Relaxed structures: R-3m Ge4As2Te7(0001) on P63mc CdBr2(0001) [4H polytype]

1 cell of Ge4As2Te7(0001) on 1 of CdBr2(0001), with [11-20] along [11-20]; the film is strained by −3.7% and −3.7% in the plane and +3.7% along its normal. The learned potential PET-MAD placed the film on the substrate, for up to three pairs of terminations. DFT then relaxed up to 6 Å on each side of the interface, with the rest of the substrate held and the rest of the film rigid, and the same atoms of each slab alone.

The interface (2 As, 8 Br, 4 Cd, 4 Ge and 7 Te atoms), relaxed in r2SCAN+rVV10:
25
Lattice="3.99 0 0 -1.995 3.4554 0 0 0 60.48" pbc="T T F"
Br 0 2.3 6.935
Cd 1.996 1.148 8.496
Br 1.995 3.451 10.057
Br 1.995 1.152 13.199
Cd 0 2.304 14.77
Br 0 0 16.341
Br 0 2.304 19.506
Cd 1.995 1.152 21.076
Br 0 0 22.647
Br 0.003 2.335 25.811
Cd 0.004 0.033 27.369
Br 1.999 1.186 28.936
Te 0.006 0.063 32.202
As 1.991 1.198 33.773
Te 0.011 2.362 35.675
Ge 0 0.047 37.426
Te 1.991 1.223 39.252
Ge 0 2.354 41.05
Te -0.005 0.073 42.842
Ge 1.995 1.202 44.692
Te -0.005 2.373 46.447
Ge 0 0.047 48.323
Te 1.993 1.219 50.035
As 0.006 2.351 51.939
Te -0.003 0.069 53.549

The slab of P63mc CdBr2(0001) [4H polytype] alone (8 Br and 4 Cd atoms), relaxed in r2SCAN+rVV10:
12
Lattice="3.99 0 0 -1.995 3.4554 0 0 0 35.84" pbc="T T F"
Br 0 2.3 6.919
Cd 1.996 1.148 8.479
Br 1.995 3.451 10.04
Br 1.995 1.152 13.183
Cd 0 2.304 14.754
Br 0 0 16.324
Br 0 2.304 19.489
Cd 1.995 1.152 21.06
Br 0 0 22.63
Br 0.003 2.308 25.794
Cd 0.002 0.006 27.357
Br 1.998 1.157 28.921

The strained slab of R-3m Ge4As2Te7(0001) alone (2 As, 4 Ge and 7 Te atoms), relaxed in r2SCAN+rVV10:
13
Lattice="3.99 0 0 -1.995 3.4554 0 0 0 34.56" pbc="T T F"
Te 0.006 0.07 6.62
As 1.991 1.204 8.196
Te 0.011 2.369 10.093
Ge 0.002 0.052 11.838
Te 1.993 1.228 13.665
Ge 0.001 2.359 15.462
Te -0.003 0.078 17.254
Ge 1.996 1.207 19.103
Te -0.003 2.377 20.859
Ge 0.002 0.052 22.735
Te 1.995 1.224 24.447
As 0.007 2.356 26.351
Te -0.002 0.074 27.961
